Relaxed structures from a DFT study of these cases:
- solid Ni(C7H14NS2)2 (C7H14NS2 has SMILES CCCN(CCC)C(=S)[S-]); molecular crystal, 2 formula units per primitive cell, an ordered model of a disordered crystal
- gaseous Ni(C7H14NS2)2 (C7H14NS2 has SMILES CCCN(CCC)C(=S)[S-]); 2 formula units per primitive cell, an ordered model of a disordered crystal

They can include metastable forms, forms that only their symmetry keeps from distorting, and reference structures, such as a clean host or a free molecule. Many lattices were held, and may come from another functional.

The crystal (Ni(C7H14NS2)2), relaxed in rev-vdW-DF2 with the lattice free:
{"group": "P-1", "cell": {"a": 8.237, "b": 10.693, "c": 11.739, "alpha": 105.22, "beta": 105.35, "gamma": 98.26}, "sites": [["C", "2i", 0.0055, 0.1601, 0.8571], ["C", "2i", 0.0255, 0.1953, 0.6629], ["C", "2i", 0.0638, 0.6389, 0.1857], ["C", "2i", 0.2085, 0.26, 0.6717], ["C", "2i", 0.235, 0.219, 0.5443], ["C", "2i", 0.2592, 0.6569, 0.2419], ["C", "2i", 0.2845, 0.6722, 0.6744], ["C", "2i", 0.3104, 0.5229, 0.2194], ["C", "2i", 0.4045, 0.0636, 0.2902], ["C", "2i", 0.4061, 0.6345, 0.9672], ["C", "2i", 0.4192, 0.2016, 0.2724], ["C", "2i", 0.4217, 0.8319, 0.8833], ["C", "2i", 0.431, 0.9546, 0.6248], ["C", "2i", 0.494, 0.2272, 0.0169], ["H", "2i", 0.0041, 0.0858, 0.6308], ["H", "2i", 0.0067, 0.431, 0.7798], ["H", "2i", 0.0231, 0.5972, 0.0833], ["H", "2i", 0.0703, 0.7757, 0.405], ["H", "2i", 0.1435, 0.2514, 0.4769], ["H", "2i", 0.2145, 0.11, 0.5072], ["H", "2i", 0.2285, 0.3694, 0.7066], ["H", "2i", 0.2418, 0.4574, 0.2587], ["H", "2i", 0.2731, 0.6358, 0.9684], ["H", "2i", 0.2779, 0.4698, 0.1192], ["H", "2i", 0.2866, 0.8324, 0.879], ["H", "2i", 0.2963, 0.0488, 0.3275], ["H", "2i", 0.2975, 0.708, 0.343], ["H", "2i", 0.303, 0.2305, 0.7401], ["H", "2i", 0.3055, 0.2012, 0.197], ["H", "2i", 0.3224, 0.9458, 0.663], ["H", "2i", 0.3271, 0.7222, 0.2018], ["H", "2i", 0.3596, 0.2284, 0.0154], ["H", "2i", 0.3638, 0.9859, 0.1984], ["H", "2i", 0.3669, 0.2642, 0.5497], ["H", "2i", 0.3897, 0.8798, 0.5316], ["H", "2i", 0.3983, 0.5624, 0.8783], ["H", "2i", 0.4249, 0.2781, 0.3579], ["H", "2i", 0.4502, 0.5357, 0.2636], ["H", "2i", 0.4535, 0.0538, 0.6133], ["H", "2i", 0.4705, 0.5981, 0.0426], ["H", "2i", 0.4839, 0.1575, 0.9257], ["H", "2i", 0.4909, 0.9356, 0.9051], ["N", "2i", 0.0089, 0.7648, 0.2178], ["N", "2i", 0.4239, 0.759, 0.7591], ["Ni", "1a", 0, 0, 0], ["Ni", "1g", 0, 0.5, 0.5], ["S", "2i", 0.0315, 0.7999, 0.0012], ["S", "2i", 0.0569, 0.0068, 0.8275], ["S", "2i", 0.083, 0.6372, 0.6915], ["S", "2i", 0.2746, 0.577, 0.5283]]}

A free molecule (14 C, 28 H, 2 N, 1 Ni and 4 S atoms), relaxed in rev-vdW-DF2:
49
pbc="F F F"
H 2.893 3.602 2.059
H 3.993 2.325 1.509
H 4.657 3.831 2.182
H 2.283 -2.932 3.431
H 1.512 -1.613 4.329
H 2.316 -2.928 5.214
H -2.893 -3.602 -2.059
H -3.993 -2.325 -1.509
H -4.657 -3.831 -2.182
H -2.283 2.932 -3.431
H -1.512 1.613 -4.329
H -2.316 2.928 -5.214
H 2.748 1.041 4.902
H 1.726 1.949 3.769
H 4.799 -0.064 3.103
H 3.854 -1.227 2.149
H -2.748 -1.041 -4.902
H -1.726 -1.949 -3.769
H -4.799 0.064 -3.103
H -3.854 1.227 -2.149
H 4.806 2.019 3.904
H 3.691 3.272 4.443
H 4.551 -2.205 4.3
H 3.793 -0.907 5.216
H -4.806 -2.019 -3.904
H -3.691 -3.272 -4.443
H -4.551 2.205 -4.3
H -3.793 0.907 -5.216
S 0.503 1.288 1.704
S 1.81 -0.988 0.749
S -0.503 -1.288 -1.704
S -1.81 0.988 -0.749
C 1.839 0.238 1.95
C -1.839 -0.238 -1.95
N 2.756 0.357 2.923
N -2.756 -0.357 -2.923
C 3.845 3.096 2.281
C 2.379 -2.291 4.32
C -3.845 -3.096 -2.281
C -2.379 2.291 -4.32
C 2.706 1.463 3.884
C 3.844 -0.615 3.064
C -2.706 -1.463 -3.884
C -3.844 0.615 -3.064
C 3.83 2.485 3.682
C 3.693 -1.511 4.298
C -3.83 -2.485 -3.682
C -3.693 1.511 -4.298
Ni 0 0 0

A free molecule (14 C, 28 H, 2 N, 1 Ni and 4 S atoms), relaxed in rev-vdW-DF2:
49
pbc="F F F"
H 3.947 4.555 -4.438
H 4.589 3.158 -3.542
H 4.805 4.801 -2.9
H -2.135 5.438 -4.678
H -3.185 4.586 -3.522
H -3.188 4.119 -5.237
H -4.805 -4.801 2.9
H -3.947 -4.555 4.438
H -4.589 -3.158 3.542
H 2.135 -5.438 4.678
H 3.185 -4.586 3.522
H 3.188 -4.119 5.237
H 1.58 3.485 -4.406
H 2.246 2.091 -3.525
H -0.065 4.87 -3.215
H -1.135 4.036 -2.064
H -1.58 -3.485 4.406
H -2.246 -2.091 3.525
H 0.065 -4.87 3.215
H 1.135 -4.036 2.064
H 2.96 3.601 -1.661
H 2.324 5.007 -2.535
H -0.819 3.294 -5.037
H -1.861 2.462 -3.869
H -2.96 -3.601 1.661
H -2.324 -5.007 2.535
H 0.819 -3.294 5.037
H 1.861 -2.462 3.869
S 1.526 0.78 -1.378
S -1.076 1.701 -0.885
S -1.526 -0.78 1.378
S 1.076 -1.701 0.885
C 0.356 1.965 -1.792
C -0.356 -1.965 1.792
N 0.534 2.945 -2.687
N -0.534 -2.945 2.687
C 4.103 4.14 -3.429
C -2.546 4.452 -4.409
C -4.103 -4.14 3.429
C 2.546 -4.452 4.409
C 1.804 3.093 -3.399
C -0.536 3.9 -2.979
C -1.804 -3.093 3.399
C 0.536 -3.9 2.979
C 2.785 4.013 -2.669
C -1.433 3.443 -4.132
C -2.785 -4.013 2.669
C 1.433 -3.443 4.132
Ni 0 0 0
